Relaxed surfaces of Ni31Si12 (P321)

Miller indices refer to the conventional cell with roughly a = 6.7 Å, c = 12.3 Å. A slab's termination, or an adsorbate's site, needn't be the most stable one. Unless it was free, the lattice is the bulk crystal's, which may come from another functional.

A (10-10) slab (62 Ni and 24 Si atoms), relaxed in r2SCAN with the first 43 atoms held:
86
Lattice="6.5958 0 0 0 12.1564 0 0 0 24.1554" pbc="T T F"
Ni 5.662 7.341 6.049
Ni 5.621 9.817 6.021
Ni 1.266 1.185 6.087
Ni 1.133 3.603 6.082
Si 5.878 12.085 6.083
Ni 3.547 0.07 6.168
Si 3.195 2.487 6.173
Ni 3.22 4.877 6.219
Si 1.191 6.149 6.201
Ni 3.276 7.271 6.202
Si 3.312 9.644 6.175
Ni 5.423 2.151 6.336
Ni 1.296 10.937 6.348
Ni 1.202 8.466 6.409
Ni 5.807 4.96 6.663
Ni 4.512 8.518 7.91
Si 6.503 3.27 8.02
Ni 4.158 3.653 8.049
Si 4.342 6.082 7.967
Ni 4.786 11.014 7.952
Ni 6.581 0.806 8.114
Ni 1.972 2.395 8.127
Ni 1.603 4.911 8.112
Si 0.026 9.436 8.081
Si 2.155 12.142 8.118
Ni 0.009 6.976 8.17
Ni 2.342 9.798 8.24
Ni 4.083 1.172 8.371
Ni 2.459 7.237 8.55
Ni 5.757 4.919 9.547
Ni 0.816 10.984 9.801
Si 5.439 0 9.9
Ni 5.637 2.369 9.862
Si 3.298 2.737 10.001
Ni 3.298 5.191 10.001
Ni 4.973 7.237 9.999
Ni 0.862 8.484 9.995
Si 3.298 8.833 10.001
Ni 3.298 11.343 10.001
Ni 1.414 1.172 10.146
Si 1.049 6.078 10.088
Ni 5.306 9.787 10.053
Ni 1.223 3.673 10.203
Ni 2.478 7.226 11.422
Ni 4.327 1.165 11.538
Ni 4.499 3.672 11.673
Ni 2.262 9.79 11.723
Ni 6.587 0.092 11.935
Si 0 2.544 11.895
Ni 6.594 4.906 11.914
Si 4.503 6.076 11.885
Ni 0.014 7.274 11.901
Si 0.006 9.664 11.911
Si 2.308 12.138 11.904
Ni 2.233 2.352 12.11
Ni 4.521 8.49 12.107
Ni 4.4 10.987 12.242
Ni 2.453 4.899 12.348
Ni 1.221 8.489 13.609
Ni 5.257 2.345 13.684
Si 1.042 6.092 13.717
Ni 1.375 11.004 13.66
Ni 3.252 0.812 13.83
Ni 0.856 3.649 13.822
Ni 4.906 4.901 13.764
Ni 3.28 6.967 13.756
Si 3.307 9.402 13.805
Si 3.223 3.271 13.874
Ni 5.645 9.767 13.965
Si 5.439 12.141 13.951
Ni 0.759 1.17 14.158
Ni 5.754 7.245 14.251
Ni 2.431 4.963 15.21
Ni 4.053 11.008 15.369
Ni 6.525 5.178 15.593
Ni 2.247 2.344 15.693
Si 6.496 2.806 15.706
Si 4.31 6.101 15.713
Ni 1.745 7.301 15.668
Ni 4.184 8.43 15.693
Ni 2.035 9.765 15.717
Ni 6.587 11.24 15.723
Si 2.127 12.145 15.697
Ni 4.71 1.255 15.788
Ni 4.421 3.709 15.837
Si 6.576 8.825 15.778

A (10-10) slab (62 Ni and 24 Si atoms), relaxed in r2SCAN with the first 43 atoms held:
86
Lattice="6.5958 0 0 0 12.1564 0 0 0 24.1554" pbc="T T F"
Ni 4.421 3.71 5.812
Ni 4.715 1.252 5.865
Si 4.314 6.105 5.929
Si 6.569 8.845 5.875
Ni 2.032 9.773 5.931
Ni 6.582 11.263 5.95
Ni 2.235 2.342 5.974
Si 6.5 2.803 5.95
Ni 1.727 7.308 5.983
Ni 4.181 8.44 5.957
Si 2.123 12.154 5.969
Ni 6.528 5.18 6.05
Ni 4.05 11.017 6.3
Ni 2.431 4.971 6.436
Ni 5.755 7.255 7.39
Ni 0.765 1.173 7.557
Si 5.435 0 7.728
Ni 5.647 9.778 7.699
Ni 3.256 0.831 7.827
Si 3.223 3.286 7.781
Ni 0.859 3.657 7.835
Si 3.302 9.402 7.848
Ni 5.26 2.366 7.95
Ni 4.92 4.911 7.879
Si 1.035 6.092 7.932
Ni 3.279 6.971 7.88
Ni 1.217 8.49 8.048
Ni 1.402 11.001 7.991
Ni 2.461 4.919 9.298
Ni 4.366 10.984 9.406
Ni 4.511 8.484 9.543
Ni 2.249 2.369 9.56
Ni 0 0 9.751
Si 2.315 0 9.751
Si 0 2.517 9.751
Ni 0 4.896 9.751
Si 4.499 6.078 9.751
Ni 0 7.26 9.751
Si 0 9.64 9.751
Ni 2.249 9.787 9.942
Ni 4.511 3.673 9.959
Ni 4.366 1.172 10.096
Ni 2.461 7.237 10.203
Ni 1.225 3.668 11.424
Ni 1.412 1.157 11.499
Si 1.05 6.059 11.547
Ni 0.871 8.496 11.648
Ni 5.313 9.772 11.618
Si 3.309 2.761 11.651
Ni 3.303 5.177 11.68
Ni 4.939 7.211 11.663
Si 3.294 8.837 11.652
Ni 3.288 11.335 11.676
Si 5.433 12.139 11.733
Ni 5.642 2.379 11.785
Ni 0.819 10.989 11.881
Ni 5.748 4.891 12.129
Ni 2.476 7.206 13.078
Ni 4.081 1.163 13.264
Ni 2.342 9.783 13.425
Ni 6.574 0.798 13.529
Ni 1.973 2.388 13.513
Ni 1.58 4.896 13.535
Ni 0.017 6.971 13.467
Si 2.151 12.138 13.549
Si 6.501 3.246 13.643
Ni 4.159 3.636 13.622
Si 0.03 9.423 13.576
Si 4.354 6.073 13.703
Ni 4.512 8.511 13.745
Ni 4.793 11.008 13.703
Ni 5.812 4.941 14.995
Ni 1.2 8.453 15.248
Ni 5.421 2.129 15.32
Ni 1.307 10.921 15.322
Ni 3.211 4.869 15.431
Si 1.189 6.139 15.444
Ni 3.271 7.263 15.446
Ni 3.553 0.058 15.483
Si 3.194 2.469 15.477
Si 3.318 9.631 15.485
Ni 1.267 1.169 15.557
Ni 1.136 3.585 15.572
Ni 5.66 7.324 15.593
Ni 5.627 9.804 15.633
Si 5.886 12.069 15.567

A (10-10) slab with N added as an adsorbate (1 N, 62 Ni and 24 Si atoms), relaxed in r2SCAN with the first 43 atoms held:
87
Lattice="6.5958 0 0 0 12.1564 0 0 0 24.1554" pbc="T T F"
Ni 4.421 3.71 5.812
Ni 4.715 1.252 5.865
Si 4.314 6.105 5.929
Si 6.569 8.845 5.875
Ni 2.032 9.773 5.931
Ni 6.582 11.263 5.95
Ni 2.235 2.342 5.974
Si 6.5 2.803 5.95
Ni 1.727 7.308 5.983
Ni 4.181 8.44 5.957
Si 2.123 12.154 5.969
Ni 6.528 5.18 6.05
Ni 4.05 11.017 6.3
Ni 2.431 4.971 6.436
Ni 5.755 7.255 7.39
Ni 0.765 1.173 7.557
Si 5.435 0 7.728
Ni 5.647 9.778 7.699
Ni 3.256 0.831 7.827
Si 3.223 3.286 7.781
Ni 0.859 3.657 7.835
Si 3.302 9.402 7.848
Ni 5.26 2.366 7.95
Ni 4.92 4.911 7.879
Si 1.035 6.092 7.932
Ni 3.279 6.971 7.88
Ni 1.217 8.49 8.048
Ni 1.402 11.001 7.991
Ni 2.461 4.919 9.298
Ni 4.366 10.984 9.406
Ni 4.511 8.484 9.543
Ni 2.249 2.369 9.56
Ni 0 0 9.751
Si 2.315 0 9.751
Si 0 2.517 9.751
Ni 0 4.896 9.751
Si 4.499 6.078 9.751
Ni 0 7.26 9.751
Si 0 9.64 9.751
Ni 2.249 9.787 9.942
Ni 4.511 3.673 9.959
Ni 4.366 1.172 10.096
Ni 2.461 7.237 10.203
Ni 1.22 3.669 11.427
Ni 1.406 1.156 11.495
Si 1.039 6.073 11.576
Ni 4.968 7.233 11.638
Ni 5.298 9.768 11.625
Si 3.309 2.775 11.66
Ni 3.272 5.187 11.661
Ni 0.866 8.478 11.669
Si 3.284 8.808 11.668
Ni 3.288 11.342 11.666
Si 5.43 12.138 11.737
Ni 5.644 2.379 11.792
Ni 0.812 10.982 11.862
Ni 5.737 4.872 12.086
Ni 2.445 7.2 13.191
Ni 4.073 1.178 13.262
Ni 2.345 9.807 13.398
Ni 6.563 0.792 13.537
Ni 1.949 2.395 13.506
Ni 6.563 6.963 13.51
Si 2.144 12.153 13.527
Ni 4.137 3.668 13.649
Ni 1.563 4.884 13.553
Si 4.341 6.042 13.556
Si 0.009 9.425 13.573
Si 6.467 3.264 13.668
Ni 4.763 11.001 13.711
Ni 4.492 8.47 13.78
Ni 5.783 5.01 15.102
Ni 1.242 8.511 15.217
Ni 5.386 2.109 15.318
Ni 1.258 10.957 15.274
Si 1.26 6.217 15.387
Ni 3.517 0.067 15.48
Si 3.16 2.484 15.468
Si 3.299 9.695 15.467
Ni 1.234 1.197 15.562
Ni 1.131 3.612 15.569
Ni 3.234 4.919 15.566
Ni 3.322 7.341 15.642
Ni 5.619 9.777 15.636
Si 5.849 12.06 15.571
Ni 5.815 7.318 15.83
N 4.556 6.07 16.047

A (10-10) slab with N added as an adsorbate (1 N, 62 Ni and 24 Si atoms), relaxed in r2SCAN with the first 43 atoms held:
87
Lattice="6.5958 0 0 0 12.1564 0 0 0 24.1554" pbc="T T F"
Ni 4.421 3.71 5.812
Ni 4.715 1.252 5.865
Si 4.314 6.105 5.929
Si 6.569 8.845 5.875
Ni 2.032 9.773 5.931
Ni 6.582 11.263 5.95
Ni 2.235 2.342 5.974
Si 6.5 2.803 5.95
Ni 1.727 7.308 5.983
Ni 4.181 8.44 5.957
Si 2.123 12.154 5.969
Ni 6.528 5.18 6.05
Ni 4.05 11.017 6.3
Ni 2.431 4.971 6.436
Ni 5.755 7.255 7.39
Ni 0.765 1.173 7.557
Si 5.435 0 7.728
Ni 5.647 9.778 7.699
Ni 3.256 0.831 7.827
Si 3.223 3.286 7.781
Ni 0.859 3.657 7.835
Si 3.302 9.402 7.848
Ni 5.26 2.366 7.95
Ni 4.92 4.911 7.879
Si 1.035 6.092 7.932
Ni 3.279 6.971 7.88
Ni 1.217 8.49 8.048
Ni 1.402 11.001 7.991
Ni 2.461 4.919 9.298
Ni 4.366 10.984 9.406
Ni 4.511 8.484 9.543
Ni 2.249 2.369 9.56
Ni 0 0 9.751
Si 2.315 0 9.751
Si 0 2.517 9.751
Ni 0 4.896 9.751
Si 4.499 6.078 9.751
Ni 0 7.26 9.751
Si 0 9.64 9.751
Ni 2.249 9.787 9.942
Ni 4.511 3.673 9.959
Ni 4.366 1.172 10.096
Ni 2.461 7.237 10.203
Ni 1.224 3.672 11.418
Ni 1.403 1.162 11.496
Si 3.306 2.766 11.645
Si 1.041 6.07 11.554
Ni 5.31 9.779 11.616
Ni 3.297 5.186 11.686
Ni 4.951 7.212 11.663
Ni 0.875 8.488 11.656
Si 3.298 8.821 11.651
Ni 3.292 11.336 11.673
Si 5.433 12.135 11.738
Ni 5.645 2.376 11.784
Ni 0.822 10.989 11.866
Ni 5.748 4.887 12.127
Ni 2.46 7.201 13.117
Ni 4.081 1.174 13.251
Ni 2.343 9.787 13.405
Si 2.149 0.008 13.515
Ni 6.568 0.794 13.538
Ni 1.966 2.4 13.515
Ni 1.547 4.89 13.524
Ni 6.592 6.984 13.494
Si 6.485 3.243 13.648
Ni 4.156 3.636 13.613
Si 0.019 9.445 13.551
Si 4.356 6.083 13.698
Ni 4.499 8.518 13.737
Ni 4.767 11.012 13.74
Ni 5.777 4.947 15.005
Ni 1.234 8.47 15.18
Ni 5.384 2.153 15.33
Ni 1.257 10.992 15.277
Ni 3.156 4.879 15.384
Si 1.153 6.15 15.43
Ni 3.503 0.123 15.469
Si 3.159 2.512 15.487
Ni 3.265 7.214 15.515
Si 3.242 9.825 15.479
Ni 1.223 1.222 15.573
Ni 1.09 3.604 15.583
Si 5.842 12.106 15.576
Ni 5.676 7.312 15.704
Ni 5.7 9.825 15.656
N 4.361 8.582 16.125

A (10-10) slab with O added as an adsorbate (62 Ni, 1 O and 24 Si atoms), relaxed in r2SCAN with the first 43 atoms held:
87
Lattice="6.5958 0 0 0 12.1564 0 0 0 24.1554" pbc="T T F"
Ni 5.662 7.341 6.049
Ni 5.621 9.817 6.021
Ni 1.266 1.185 6.087
Ni 1.133 3.603 6.082
Si 5.878 12.085 6.083
Ni 3.547 0.07 6.168
Si 3.195 2.487 6.173
Ni 3.22 4.877 6.219
Si 1.191 6.149 6.201
Ni 3.276 7.271 6.202
Si 3.312 9.644 6.175
Ni 5.423 2.151 6.336
Ni 1.296 10.937 6.348
Ni 1.202 8.466 6.409
Ni 5.807 4.96 6.663
Ni 4.512 8.518 7.91
Si 6.503 3.27 8.02
Ni 4.158 3.653 8.049
Si 4.342 6.082 7.967
Ni 4.786 11.014 7.952
Ni 6.581 0.806 8.114
Ni 1.972 2.395 8.127
Ni 1.603 4.911 8.112
Si 0.026 9.436 8.081
Si 2.155 12.142 8.118
Ni 0.009 6.976 8.17
Ni 2.342 9.798 8.24
Ni 4.083 1.172 8.371
Ni 2.459 7.237 8.55
Ni 5.757 4.919 9.547
Ni 0.816 10.984 9.801
Si 5.439 0 9.9
Ni 5.637 2.369 9.862
Si 3.298 2.737 10.001
Ni 3.298 5.191 10.001
Ni 4.973 7.237 9.999
Ni 0.862 8.484 9.995
Si 3.298 8.833 10.001
Ni 3.298 11.343 10.001
Ni 1.414 1.172 10.146
Si 1.049 6.078 10.088
Ni 5.306 9.787 10.053
Ni 1.223 3.673 10.203
Ni 2.483 7.223 11.413
Ni 4.339 1.172 11.546
Ni 4.489 3.662 11.692
Ni 2.267 9.792 11.722
Ni 6.593 0.102 11.945
Si 6.569 2.542 11.911
Ni 6.575 4.908 11.914
Si 4.505 6.072 11.888
Ni 0.017 7.278 11.891
Si 0.011 9.671 11.903
Si 2.313 12.135 11.894
Ni 2.22 2.344 12.109
Ni 4.525 8.497 12.1
Ni 4.409 10.996 12.248
Ni 2.448 4.892 12.346
Ni 1.221 8.496 13.604
Si 1.057 6.113 13.695
Ni 3.278 6.979 13.738
Ni 1.383 11.014 13.656
Ni 3.265 0.801 13.809
Ni 5.295 2.349 13.773
Ni 0.85 3.658 13.789
Ni 4.881 4.896 13.784
Si 3.312 9.402 13.796
Si 3.246 3.256 13.861
Si 5.455 0.009 13.971
Ni 5.661 9.77 13.956
Ni 0.79 1.188 14.178
Ni 5.739 7.257 14.211
Ni 2.435 4.933 15.198
Ni 4.058 10.992 15.336
Ni 6.541 5.254 15.559
Ni 2.305 2.333 15.701
Si 4.276 6.124 15.697
Ni 1.768 7.288 15.661
Ni 4.2 8.436 15.685
Ni 2.048 9.754 15.712
Ni 0.011 11.226 15.711
Si 2.155 12.145 15.698
Si 0.131 2.934 15.766
Si 6.591 8.808 15.764
Ni 4.546 1.163 15.868
Ni 4.443 3.769 15.927
O 5.549 2.454 16.836

A (10-10) slab with O added as an adsorbate (62 Ni, 1 O and 24 Si atoms), relaxed in r2SCAN with the first 43 atoms held:
87
Lattice="6.5958 0 0 0 12.1564 0 0 0 24.1554" pbc="T T F"
Ni 4.421 3.71 5.812
Ni 4.715 1.252 5.865
Si 4.314 6.105 5.929
Si 6.569 8.845 5.875
Ni 2.032 9.773 5.931
Ni 6.582 11.263 5.95
Ni 2.235 2.342 5.974
Si 6.5 2.803 5.95
Ni 1.727 7.308 5.983
Ni 4.181 8.44 5.957
Si 2.123 12.154 5.969
Ni 6.528 5.18 6.05
Ni 4.05 11.017 6.3
Ni 2.431 4.971 6.436
Ni 5.755 7.255 7.39
Ni 0.765 1.173 7.557
Si 5.435 0 7.728
Ni 5.647 9.778 7.699
Ni 3.256 0.831 7.827
Si 3.223 3.286 7.781
Ni 0.859 3.657 7.835
Si 3.302 9.402 7.848
Ni 5.26 2.366 7.95
Ni 4.92 4.911 7.879
Si 1.035 6.092 7.932
Ni 3.279 6.971 7.88
Ni 1.217 8.49 8.048
Ni 1.402 11.001 7.991
Ni 2.461 4.919 9.298
Ni 4.366 10.984 9.406
Ni 4.511 8.484 9.543
Ni 2.249 2.369 9.56
Ni 0 0 9.751
Si 2.315 0 9.751
Si 0 2.517 9.751
Ni 0 4.896 9.751
Si 4.499 6.078 9.751
Ni 0 7.26 9.751
Si 0 9.64 9.751
Ni 2.249 9.787 9.942
Ni 4.511 3.673 9.959
Ni 4.366 1.172 10.096
Ni 2.461 7.237 10.203
Ni 1.223 3.679 11.447
Ni 1.407 1.159 11.494
Si 3.311 2.757 11.646
Si 1.054 6.057 11.565
Ni 0.869 8.489 11.647
Si 3.291 8.828 11.648
Ni 5.307 9.763 11.62
Ni 3.29 5.176 11.693
Ni 4.936 7.209 11.664
Ni 3.291 11.341 11.671
Si 5.436 12.136 11.728
Ni 5.64 2.379 11.785
Ni 0.819 10.987 11.864
Ni 5.738 4.896 12.117
Ni 2.472 7.22 13.102
Ni 4.092 1.155 13.269
Ni 2.351 9.801 13.403
Ni 6.581 0.799 13.518
Ni 1.988 2.389 13.501
Ni 0.006 6.972 13.464
Si 2.155 12.141 13.544
Si 6.529 3.258 13.619
Ni 4.18 3.626 13.62
Ni 1.599 4.941 13.614
Si 0.025 9.429 13.561
Si 4.325 6.052 13.714
Ni 4.798 10.996 13.694
Ni 4.499 8.487 13.762
Ni 5.817 4.917 14.987
Ni 1.24 8.448 15.171
Ni 5.449 2.121 15.304
Ni 1.326 10.901 15.32
Si 3.214 2.425 15.447
Ni 3.579 0.023 15.484
Ni 1.289 1.127 15.545
Ni 3.309 4.765 15.517
Si 1.041 6.143 15.543
Ni 3.343 7.271 15.533
Si 3.333 9.627 15.462
Ni 1.139 3.514 15.562
Ni 5.701 7.339 15.602
Ni 5.644 9.797 15.625
Si 5.906 12.057 15.554
O 2.35 6.017 16.583

A (0001) slab (31 Ni and 12 Si atoms), relaxed in r2SCAN with the first 21 atoms held:
43
Lattice="6.5958 0 0 -3.2979 5.7121 0 0 0 24.9392" pbc="T T F"
Ni 0.74 2.443 5.814
Ni -1.552 3.849 5.814
Ni 0.812 5.132 5.814
Ni 3.298 1.904 6.351
Si 2.249 0.004 6.895
Si 5.468 1.945 6.895
Si 2.177 3.763 6.895
Ni 0 0 7.009
Ni 0 3.808 7.808
Ni 4.368 0.322 8.075
Ni 1.393 1.769 8.075
Ni 4.133 3.622 8.075
Ni -0.959 2.043 9.282
Ni 2.008 3.86 9.282
Ni -1.049 5.521 9.282
Si 0 0 9.429
Si 3.298 1.904 9.65
Si 0 3.808 10.235
Ni 4.511 0.208 10.585
Ni 1.223 1.701 10.585
Ni 4.16 3.803 10.585
Ni 0 0 11.8
Ni -0.842 2.354 11.816
Ni 1.681 3.806 11.816
Ni -0.838 5.265 11.816
Ni 3.298 1.904 12.104
Si 1.033 1.824 13.001
Si -2.235 3.905 13.001
Si 1.201 5.695 13.001
Ni 0 3.808 13.875
Ni 2.473 0.468 14.127
Ni 4.954 1.908 14.127
Ni 2.466 3.337 14.127
Ni 0 0 14.159
Ni 0.92 1.897 15.455
Ni -2.115 3.967 15.455
Ni 1.195 5.561 15.455
Si 3.298 1.904 15.801
Si 0 3.808 16.267
Si 0 0 16.472
Ni 2.257 0.093 16.613
Ni 5.387 1.908 16.613
Ni 2.25 3.711 16.613

A (0001) slab with N added as an adsorbate (1 N, 31 Ni and 12 Si atoms), relaxed in r2SCAN with the first 22 atoms held:
44
Lattice="6.5958 0 0 -3.2979 5.7121 0 0 0 24.9392" pbc="T T F"
Ni 2.257 0.091 5.823
Ni 5.388 1.909 5.823
Ni 2.248 3.712 5.823
Si 0 0 5.965
Si 0 3.808 6.177
Si 3.298 1.904 6.632
Ni 0.919 1.895 6.984
Ni -2.116 3.968 6.984
Ni 1.197 5.561 6.984
Ni 0 0 8.279
Ni 2.476 0.467 8.305
Ni 4.954 1.911 8.305
Ni 2.464 3.335 8.305
Ni 0 3.808 8.564
Si 4.499 0 9.449
Si 1.049 1.816 9.449
Si -2.249 3.896 9.449
Ni 3.298 1.904 10.336
Ni 0 0 10.63
Ni -0.839 2.358 10.608
Ni 1.675 3.807 10.608
Ni -0.837 5.26 10.608
Ni 4.507 0.204 11.864
Ni 1.221 1.707 11.864
Ni 4.166 3.801 11.864
Si 0 3.808 12.195
Si 3.298 1.904 12.826
Si 0 0 13.017
Ni -1.019 2.037 13.135
Ni 2.043 3.811 13.136
Ni -1.025 5.576 13.135
Ni 4.483 0.229 14.429
Ni 1.253 1.714 14.429
Ni 4.155 3.768 14.429
Ni -0.001 3.808 14.545
Si -1.087 1.963 15.458
Si 2.14 3.79 15.458
Si -1.056 5.671 15.458
Ni 6.595 0 15.783
Ni 3.297 1.904 15.962
Ni 0.714 2.548 16.758
Ni -1.45 3.819 16.758
Ni 0.733 5.058 16.758
N -0.001 3.809 17.751

A (0001) slab with N added as an adsorbate (1 N, 31 Ni and 12 Si atoms), relaxed in r2SCAN with the first 22 atoms held:
44
Lattice="6.5958 0 0 -3.2979 5.7121 0 0 0 24.9392" pbc="T T F"
Ni 2.257 0.091 5.823
Ni 5.388 1.909 5.823
Ni 2.248 3.712 5.823
Si 0 0 5.965
Si 0 3.808 6.177
Si 3.298 1.904 6.632
Ni 0.919 1.895 6.984
Ni -2.116 3.968 6.984
Ni 1.197 5.561 6.984
Ni 0 0 8.279
Ni 2.476 0.467 8.305
Ni 4.954 1.911 8.305
Ni 2.464 3.335 8.305
Ni 0 3.808 8.564
Si 4.499 0 9.449
Si 1.049 1.816 9.449
Si -2.249 3.896 9.449
Ni 3.298 1.904 10.336
Ni 0 0 10.63
Ni -0.839 2.358 10.608
Ni 1.675 3.807 10.608
Ni -0.837 5.26 10.608
Ni 1.229 1.714 11.846
Ni 4.507 0.217 11.874
Ni 4.172 3.793 11.85
Si -0.009 3.791 12.196
Si 3.301 1.92 12.826
Si 0.029 0.004 12.98
Ni 2.028 3.885 13.142
Ni -1.018 5.566 13.145
Ni -0.99 2.003 13.198
Ni 1.386 1.814 14.319
Ni 4.147 3.704 14.344
Ni 4.355 0.288 14.513
Ni -0.009 3.81 14.532
Ni -0.031 0.088 15.413
Si 2.208 0.051 15.545
Si -1.121 2.075 15.592
Si 2.163 3.837 15.556
Ni 3.289 1.949 15.998
Ni 0.884 2.234 16.64
Ni -1.956 3.989 16.683
Ni 0.428 4.652 16.785
N -0.487 3.185 17.326

A (0001) slab with O added as an adsorbate (31 Ni, 1 O and 12 Si atoms), relaxed in r2SCAN with the first 22 atoms held:
44
Lattice="6.5958 0 0 -3.2979 5.7121 0 0 0 24.9392" pbc="T T F"
Ni 2.257 0.091 5.823
Ni 5.388 1.909 5.823
Ni 2.248 3.712 5.823
Si 0 0 5.965
Si 0 3.808 6.177
Si 3.298 1.904 6.632
Ni 0.919 1.895 6.984
Ni -2.116 3.968 6.984
Ni 1.197 5.561 6.984
Ni 0 0 8.279
Ni 2.476 0.467 8.305
Ni 4.954 1.911 8.305
Ni 2.464 3.335 8.305
Ni 0 3.808 8.564
Si 4.499 0 9.449
Si 1.049 1.816 9.449
Si -2.249 3.896 9.449
Ni 3.298 1.904 10.336
Ni 0 0 10.63
Ni -0.839 2.358 10.608
Ni 1.675 3.807 10.608
Ni -0.837 5.26 10.608
Ni 4.505 0.203 11.864
Ni 1.22 1.709 11.865
Ni 4.167 3.8 11.865
Si 0 3.808 12.195
Si 3.298 1.904 12.831
Si 0 0 13.018
Ni -1.02 2.036 13.131
Ni 2.044 3.811 13.131
Ni -1.025 5.577 13.131
Ni 4.485 0.23 14.431
Ni 1.253 1.711 14.431
Ni 4.152 3.77 14.432
Ni -0.001 3.808 14.533
Si -1.082 1.969 15.45
Si 2.132 3.791 15.45
Si -1.053 5.663 15.45
Ni 6.595 0 15.778
Ni 3.297 1.904 15.942
Ni 0.713 2.548 16.734
Ni -1.449 3.819 16.734
Ni 0.733 5.056 16.734
O -0.001 3.808 17.861

A (0001) slab with O added as an adsorbate (31 Ni, 1 O and 12 Si atoms), relaxed in r2SCAN with the first 22 atoms held:
44
Lattice="6.5958 0 0 -3.2979 5.7121 0 0 0 24.9392" pbc="T T F"
Ni 2.257 0.091 5.823
Ni 5.388 1.909 5.823
Ni 2.248 3.712 5.823
Si 0 0 5.965
Si 0 3.808 6.177
Si 3.298 1.904 6.632
Ni 0.919 1.895 6.984
Ni -2.116 3.968 6.984
Ni 1.197 5.561 6.984
Ni 0 0 8.279
Ni 2.476 0.467 8.305
Ni 4.954 1.911 8.305
Ni 2.464 3.335 8.305
Ni 0 3.808 8.564
Si 4.499 0 9.449
Si 1.049 1.816 9.449
Si -2.249 3.896 9.449
Ni 3.298 1.904 10.336
Ni 0 0 10.63
Ni -0.839 2.358 10.608
Ni 1.675 3.807 10.608
Ni -0.837 5.26 10.608
Ni 4.503 0.222 11.839
Ni 1.247 1.702 11.84
Ni 4.152 3.777 11.837
Si -0.005 3.819 12.213
Si 3.304 1.898 12.883
Si 3.301 5.704 12.978
Ni -0.996 2.061 13.156
Ni 2.013 3.802 13.156
Ni -1.011 5.559 13.171
Ni 4.491 0.195 14.3
Ni 1.222 1.706 14.305
Ni 4.185 3.817 14.298
Ni -0.018 3.844 14.704
Si -1.057 1.924 15.534
Si 2.165 3.786 15.533
Ni 3.319 1.908 15.554
Ni 3.293 5.699 15.551
Si 2.189 0.029 15.797
Ni 0.916 2.229 16.566
Ni -1.817 3.683 16.643
Ni 1.027 5.324 16.643
O -0.756 5.126 17.35

A (0001) slab (31 Ni and 12 Si atoms), relaxed in r2SCAN with the first 22 atoms held:
43
Lattice="6.5958 0 0 -3.2979 5.7121 0 0 0 24.9392" pbc="T T F"
Ni 2.257 0.091 5.823
Ni 5.388 1.909 5.823
Ni 2.248 3.712 5.823
Si 0 0 5.965
Si 0 3.808 6.177
Si 3.298 1.904 6.632
Ni 0.919 1.895 6.984
Ni -2.116 3.968 6.984
Ni 1.197 5.561 6.984
Ni 0 0 8.279
Ni 2.476 0.467 8.305
Ni 4.954 1.911 8.305
Ni 2.464 3.335 8.305
Ni 0 3.808 8.564
Si 4.499 0 9.449
Si 1.049 1.816 9.449
Si -2.249 3.896 9.449
Ni 3.298 1.904 10.336
Ni 0 0 10.63
Ni -0.839 2.358 10.608
Ni 1.675 3.807 10.608
Ni -0.837 5.26 10.608
Ni 4.506 0.21 11.852
Ni 1.227 1.704 11.852
Ni 4.16 3.797 11.852
Si 0 3.808 12.2
Si 3.298 1.904 12.799
Si 0 0 12.977
Ni -0.971 2.031 13.156
Ni 2.024 3.856 13.156
Ni -1.054 5.537 13.156
Ni 4.364 0.316 14.367
Ni 1.388 1.773 14.367
Ni 4.139 3.622 14.367
Ni -0.001 3.808 14.619
Ni 6.595 0 15.413
Si 2.244 0.006 15.544
Si 5.466 1.941 15.544
Si 2.18 3.764 15.544
Ni 3.297 1.904 16.092
Ni 0.738 2.45 16.622
Ni -1.546 3.847 16.622
Ni 0.805 5.126 16.622
